Relaxed point defects in Cu2SiS3 (Cc)

Each is one defect in a periodic cell, named by the atoms that it adds and removes. Nearby atoms may have rearranged, and its site needn't be the most stable one. Unless it was free, the lattice is the bulk crystal's, which may come from another functional.

Ni in place of one Si atom (Cu16NiS24Si7, charge -2, atomic moments summing to 1.8 μB), loosely relaxed in r2SCAN:
48
Lattice="-5.1343 5.5517 5.9666 -5.1343 -5.5517 5.9666 7.4823 5.5517 5.9733" pbc="T T T"
Cu -1.031 -0.961 3.016
S -2.045 0.942 3.7
S 1.194 2.67 3.688
Cu -1.99 0.878 6.008
Cu -5.098 2.736 5.971
Cu 1.155 2.732 5.953
Ni -5.096 -0.829 6.063
Si -1.889 4.607 6.07
Si 4.431 4.61 6.097
S 3.343 2.906 6.646
S -2.973 -0.974 6.696
S -2.913 2.87 6.661
S 0.129 4.62 6.664
S 6.439 4.603 6.693
S 0.216 0.833 6.83
Cu -6.144 -2.755 8.898
Cu -2.942 -0.94 8.927
Cu -2.957 2.813 8.943
Cu 3.382 2.818 8.913
Si -6.059 1.02 9.04
Cu 0.235 4.609 8.95
Si 0.308 0.949 9.077
Si 3.411 6.42 9.079
Si -2.878 6.512 9.067
S -0.761 2.662 9.645
S -4.028 0.944 9.65
S 2.326 0.919 9.651
S -0.86 6.479 9.657
S 2.39 8.186 9.662
S -7.1 -0.835 9.809
S -0.796 -0.832 9.816
S -7.114 2.689 9.76
S -3.951 4.708 9.813
S 2.382 4.675 9.751
Cu -3.949 0.941 11.922
Cu -0.711 2.692 11.944
Cu 2.301 0.965 11.959
Cu -7.068 2.748 12.028
Cu -0.817 6.521 11.979
Si -3.833 4.593 12.066
S -1.813 4.589 12.614
S -4.866 2.875 12.665
S 1.395 2.851 12.651
S -8.1 0.838 12.795
S -1.79 0.84 12.772
S 1.28 6.528 12.894
Cu -1.789 4.565 14.913
Cu -4.927 2.818 14.951

Ni in place of one Si atom (Cu16NiS24Si7, atomic moments summing to 1.8 μB), loosely relaxed in r2SCAN:
48
Lattice="-5.1343 5.5517 5.9666 -5.1343 -5.5517 5.9666 7.4823 5.5517 5.9733" pbc="T T T"
Cu -1.029 -0.986 3
Cu -0.98 2.724 2.97
S -2.053 0.899 3.717
S 1.197 2.692 3.669
Cu 1.178 2.776 5.929
Cu -1.927 -2.731 5.999
Ni -5.031 -0.941 5.998
Cu -1.99 0.898 6.011
Cu -5.135 2.695 5.994
Si -1.904 4.606 6.087
Si 4.432 4.611 6.098
S 3.352 2.886 6.649
S -2.982 -0.943 6.72
S -2.942 2.877 6.692
S 0.127 4.635 6.664
S 6.444 4.609 6.685
S 0.214 0.868 6.82
Cu -2.934 -0.93 8.938
Cu 3.374 2.828 8.9
Cu 0.209 4.614 8.933
Si -6.042 0.949 9.023
Cu -2.941 2.821 8.967
Si 0.304 0.959 9.08
Si 3.397 6.446 9.075
Si -2.867 6.505 9.062
S -4.013 0.942 9.657
S 2.321 0.936 9.665
S -7.106 2.648 9.703
S -0.757 2.684 9.671
S 2.352 4.683 9.714
S -0.856 6.49 9.671
S 2.385 8.2 9.685
S -7.103 -0.865 9.823
S -0.782 -0.839 9.811
S -3.961 4.719 9.814
Cu -3.955 0.96 11.928
Cu -0.735 2.716 11.946
Cu 2.277 1.014 11.958
Cu -0.777 6.518 11.986
Si -3.841 4.611 12.063
S -1.825 4.608 12.645
S -4.895 2.889 12.657
S 1.353 2.879 12.71
S -8.106 0.862 12.789
S -1.79 0.852 12.778
S 1.338 6.382 12.849
Cu -4.91 2.808 14.936
Cu -1.786 4.581 14.941

Ni in place of one Si atom (Cu16NiS24Si7, charge +2, atomic moments summing to 3.5 μB), relaxed in r2SCAN:
48
Lattice="-5.1343 5.5517 5.9666 -5.1343 -5.5517 5.9666 7.4823 5.5517 5.9733" pbc="T T T"
Cu -1.029 -0.977 3.005
Cu -0.988 2.733 2.965
S -2.046 0.902 3.719
S 1.192 2.681 3.665
Cu 1.2 2.77 5.922
Cu -1.932 -2.72 6.011
Ni -5.046 -0.907 6.001
Cu -2.016 0.896 6.004
Cu -5.123 2.716 5.984
Si -1.89 4.61 6.08
Si 4.422 4.612 6.098
S -3.003 -0.937 6.729
S -2.936 2.879 6.687
S 3.35 2.884 6.667
S 0.143 4.626 6.661
S 6.444 4.603 6.706
S 0.21 0.862 6.822
Cu 3.382 2.825 8.919
Cu 0.199 4.612 8.924
Cu -2.929 -0.931 8.951
Si -6.049 0.96 9.029
Cu -2.924 2.794 8.951
Cu 0.257 8.319 8.966
Si 0.293 0.953 9.078
Si 3.401 6.441 9.06
Si -2.876 6.492 9.064
S -4.011 0.941 9.649
S 2.319 0.946 9.681
S -7.105 2.666 9.72
S -0.757 2.689 9.681
S 2.352 4.69 9.702
S -0.859 6.48 9.686
S 2.399 8.211 9.686
S -7.106 -0.858 9.805
S -0.772 -0.858 9.811
S -3.955 4.696 9.814
Cu -3.956 0.959 11.92
Cu 2.256 0.992 11.957
Cu -0.702 2.74 11.954
Cu -0.799 6.51 11.98
Si -3.852 4.61 12.06
S -4.905 2.877 12.666
S 1.384 2.888 12.698
S -1.819 4.599 12.653
S -8.103 0.856 12.788
S -1.786 0.865 12.763
S 1.325 6.407 12.845
Cu -1.819 4.595 14.927

Ni in place of one Si atom (Cu16NiS24Si7, charge -4), loosely relaxed in r2SCAN:
48
Lattice="-5.1343 5.5517 5.9666 -5.1343 -5.5517 5.9666 7.4823 5.5517 5.9733" pbc="T T T"
Cu -1.082 -0.933 3.047
S -2.059 0.985 3.75
S 1.146 2.666 3.656
Ni -4.861 -0.619 5.735
Cu 1.209 2.79 5.917
Si -1.913 4.647 6.047
Cu -1.945 -2.76 6.067
Cu -1.785 0.966 6.053
Cu -5.154 2.809 6.05
Si 4.395 4.728 6.063
S 3.388 2.931 6.582
S 0.111 4.657 6.591
S -2.873 -0.867 6.723
S -2.905 2.904 6.665
S 6.413 4.697 6.719
S 0.336 0.859 6.825
Cu -6.264 -2.698 8.809
Cu -2.945 -0.963 8.937
Cu -2.982 2.809 8.944
Cu 3.398 2.753 8.871
Cu 0.105 4.62 8.858
Si -6.08 1.021 8.95
Cu 0.231 8.304 8.979
Si 0.321 0.926 9.057
Si -2.908 6.524 9.056
S 2.245 4.577 9.526
S -4.061 0.936 9.599
S -0.764 2.635 9.582
S 2.33 0.887 9.658
S -7.121 2.683 9.746
S -0.899 6.464 9.653
S 2.373 8.164 9.732
S -0.747 -0.872 9.759
S -7.135 -0.804 9.789
S -3.967 4.709 9.808
Si 3.339 6.288 10.168
Cu -3.876 0.936 11.86
Cu -0.559 2.666 11.894
Cu 2.207 1.093 11.967
Cu -0.804 6.502 12.001
Si -3.789 4.569 12.069
S -1.752 0.879 12.626
S -4.841 2.859 12.647
S 1.512 3.084 12.599
S -1.77 4.541 12.596
S -8.112 0.879 12.784
S 1.317 6.455 12.829
Cu -1.798 4.505 14.906

Ni in place of one Si atom (Cu16NiS24Si7, charge -3, atomic moments summing to 0.9 μB), loosely relaxed in r2SCAN:
48
Lattice="-5.1343 5.5517 5.9666 -5.1343 -5.5517 5.9666 7.4823 5.5517 5.9733" pbc="T T T"
Cu -1.075 -0.933 3.037
S 1.154 2.661 3.65
S -2.073 0.967 3.763
Cu 1.204 2.791 5.913
Cu -1.946 -2.737 6.049
Cu -5.136 2.847 6.04
Cu -1.821 0.952 6.065
Si -1.9 4.643 6.062
Si 4.39 4.731 6.053
S 3.395 2.92 6.557
S 0.126 4.658 6.608
S -2.943 -0.869 6.69
S -2.908 2.911 6.679
S 6.407 4.715 6.713
S 0.313 0.863 6.811
Cu -6.246 -2.719 8.842
Cu 3.433 2.693 8.82
Cu -2.937 -0.958 8.918
Cu 0.149 4.605 8.884
Si 0.32 0.926 9.046
Si -6.048 1.001 9.004
Cu -2.962 2.817 8.958
Cu 0.218 8.31 8.966
Si -2.896 6.519 9.054
S 2.325 4.541 9.519
S -4.032 0.935 9.615
S -0.751 2.641 9.589
S -0.758 -0.866 9.743
S 2.329 0.881 9.656
S -7.104 2.673 9.733
S -0.882 6.457 9.651
S 2.354 8.175 9.731
S -7.119 -0.815 9.806
S -3.962 4.712 9.805
Si 3.323 6.318 10.122
Ni 2.513 4.925 11.724
Cu -3.883 0.95 11.878
Cu -0.602 2.665 11.888
Cu 2.217 1.108 11.96
Cu -0.786 6.495 11.993
Si -3.798 4.582 12.059
S -1.761 0.872 12.641
S -4.863 2.874 12.639
S 1.465 3.073 12.624
S -1.779 4.549 12.606
S -8.111 0.875 12.786
S 1.336 6.504 12.858
Cu -1.782 4.509 14.913

Ni in place of one Si atom (Cu16NiS24Si7, charge -1, atomic moments summing to 2.7 μB), loosely relaxed in r2SCAN:
48
Lattice="-5.1343 5.5517 5.9666 -5.1343 -5.5517 5.9666 7.4823 5.5517 5.9733" pbc="T T T"
Cu -1.029 -0.978 3.014
Cu -1.006 2.753 2.973
S -2.06 0.908 3.713
S 1.192 2.678 3.681
Cu 1.167 2.753 5.945
Ni -5.001 -0.926 6.005
Cu -1.988 0.908 6.014
Cu -5.142 2.696 5.99
Si -1.903 4.61 6.077
Si 4.438 4.614 6.101
S 3.354 2.898 6.647
S -2.946 -0.951 6.738
S -2.942 2.885 6.676
S 0.122 4.629 6.651
S 6.448 4.609 6.692
S 0.216 0.849 6.827
Cu 3.369 2.834 8.909
Cu 0.198 4.618 8.924
Cu -2.928 -0.944 8.958
Si -6.044 0.96 9.017
Cu -2.957 2.816 8.954
Si 0.305 0.96 9.082
Si 3.398 6.445 9.064
Si -2.875 6.507 9.069
S -4.019 0.937 9.651
S 2.32 0.942 9.665
S -7.103 2.649 9.71
S -0.764 2.675 9.653
S 2.344 4.701 9.7
S -0.861 6.487 9.667
S 2.387 8.199 9.675
S -7.109 -0.854 9.817
S -0.774 -0.835 9.821
S -3.957 4.713 9.815
Cu -3.95 0.953 11.925
Cu -0.725 2.718 11.941
Cu 2.278 1.007 11.969
Cu -7.065 2.777 11.987
Cu -0.779 6.525 11.985
Si -3.837 4.602 12.065
S -1.82 4.61 12.633
S -4.883 2.884 12.66
S 1.365 2.888 12.706
S -8.107 0.853 12.794
S -1.782 0.854 12.765
S 1.339 6.387 12.846
Cu -4.921 2.813 14.944
Cu -1.798 4.584 14.932

Ni in place of one Si atom (Cu16NiS24Si7, charge +1, atomic moments summing to 0.9 μB), loosely relaxed in r2SCAN:
48
Lattice="-5.1343 5.5517 5.9666 -5.1343 -5.5517 5.9666 7.4823 5.5517 5.9733" pbc="T T T"
Cu -0.963 2.711 2.939
Cu -1.04 -0.977 3.004
S -2.06 0.908 3.718
S 1.193 2.692 3.671
Cu 1.176 2.781 5.929
Cu -1.931 -2.735 6.004
Ni -5.03 -0.892 5.981
Cu -2.013 0.897 6.004
Cu -5.123 2.712 5.995
Si -1.905 4.614 6.074
Si 4.425 4.621 6.094
S -3 -0.955 6.71
S -2.942 2.887 6.696
S 3.345 2.893 6.653
S 0.126 4.642 6.655
S 6.441 4.619 6.687
S 0.2 0.865 6.815
Cu -2.945 -0.935 8.92
Cu 3.37 2.833 8.899
Cu 0.214 4.617 8.92
Si -6.051 0.953 9.025
Cu -2.944 2.819 8.969
Si 0.293 0.963 9.074
Si -2.864 6.501 9.058
Si 3.384 6.464 9.067
S -4.012 0.939 9.65
S 2.313 0.95 9.663
S -7.11 2.659 9.706
S -0.76 2.696 9.668
S 2.346 4.687 9.708
S -0.85 6.494 9.666
S 2.38 8.217 9.688
S -7.109 -0.866 9.812
S -0.789 -0.837 9.807
S -3.965 4.724 9.805
Cu -3.96 0.97 11.92
Cu -0.721 2.736 11.942
Cu 2.241 1.024 11.956
Cu -0.777 6.535 11.978
Si -3.846 4.615 12.055
S -1.829 4.623 12.645
S -4.905 2.892 12.656
S 1.371 2.921 12.69
S -8.113 0.863 12.784
S -1.793 0.869 12.768
S 1.331 6.403 12.844
Cu -4.907 2.812 14.933
Cu -1.793 4.597 14.937
